Relaxed structures: KVS2O8

In KVS2O8, every S atom was replaced by Se or Te. Each began in the structure of KVS2O8, and the atoms and the lattice relaxed within its symmetry.

KVSe2O8 (C2/m), spin-polarized, relaxed in PBEsol (VASP):
{"group": "C2/m", "cell": {"a": 8.437, "b": 5.435, "c": 7.885, "beta": 94.34}, "sites": [["K", "2a", 0, 0, 0], ["O", "4i", 0.1926, 0.5, 0.1114], ["O", "4i", 0.2327, 0, 0.531], ["O", "8j", 0.0105, 0.251, 0.3203], ["Se", "4i", 0.1303, 0.5, 0.3027], ["V", "2c", 0, 0, 0.5]]}

KVTe2O8 (C2/m), relaxed in PBEsol (VASP):
{"group": "C2/m", "cell": {"a": 8.81, "b": 5.67, "c": 7.89, "beta": 91.04}, "sites": [["K", "2a", 0, 0, 0], ["O", "4i", 0.1985, 0.5, 0.0976], ["O", "4i", 0.2086, 0, 0.4978], ["O", "8j", 0.0023, 0.2365, 0.6727], ["Te", "4i", 0.1357, 0.5, 0.3155], ["V", "2c", 0, 0, 0.5]]}

KVSe2O8 (C2/m), held on the lattice of KVS2O8, spin-polarized, relaxed in r2SCAN (VASP):
{"group": "C2/m", "cell": {"a": 8.2, "b": 5.159, "c": 7.81, "beta": 94.28}, "sites": [["K", "2a", 0, 0, 0], ["O", "4i", 0.1912, 0.5, 0.101], ["O", "4i", 0.2434, 0, 0.5379], ["O", "8j", 0.001, 0.2485, 0.3099], ["Se", "4i", 0.1262, 0.5, 0.2918], ["V", "2c", 0, 0, 0.5]]}

KVSe2O8 (C2/m), held on the lattice of KVS2O8, spin-polarized, relaxed in PBEsol (VASP):
{"group": "C2/m", "cell": {"a": 8.25, "b": 5.164, "c": 7.807, "beta": 94.1}, "sites": [["K", "2a", 0, 0, 0], ["O", "4i", 0.1944, 0.5, 0.1005], ["O", "4i", 0.2367, 0, 0.5328], ["O", "8j", 0.0044, 0.2469, 0.3128], ["Se", "4i", 0.1313, 0.5, 0.2941], ["V", "2c", 0, 0, 0.5]]}
